Relaxed crystal structures

Ca3Ti2O7 (Cmcm), relaxed in r2SCAN:
{"group": "Cmcm", "cell": {"a": 19.218, "b": 5.488, "c": 5.41}, "sites": [["Ca", "4c", 0, 0.2415, 0.25], ["Ca", "8g", 0.1864, 0.2354, 0.25], ["Ti", "8g", 0.1002, 0.7469, 0.25], ["O", "4c", 0, 0.6717, 0.25], ["O", "8e", 0.0839, 0, 0], ["O", "8e", 0.3858, 0, 0], ["O", "8g", 0.1986, 0.8175, 0.25]]}

Ca3Zr2O7 (I4/mmm), relaxed in r2SCAN:
{"group": "I4/mmm", "cell": {"a": 4.105, "c": 20.137}, "sites": [["Ca", "2b", 0, 0, 0.5], ["Ca", "4e", 0, 0, 0.3131], ["Zr", "4e", 0, 0, 0.1034], ["O", "2a", 0, 0, 0], ["O", "8g", 0, 0.5, 0.1011], ["O", "4e", 0, 0, 0.2053]]}
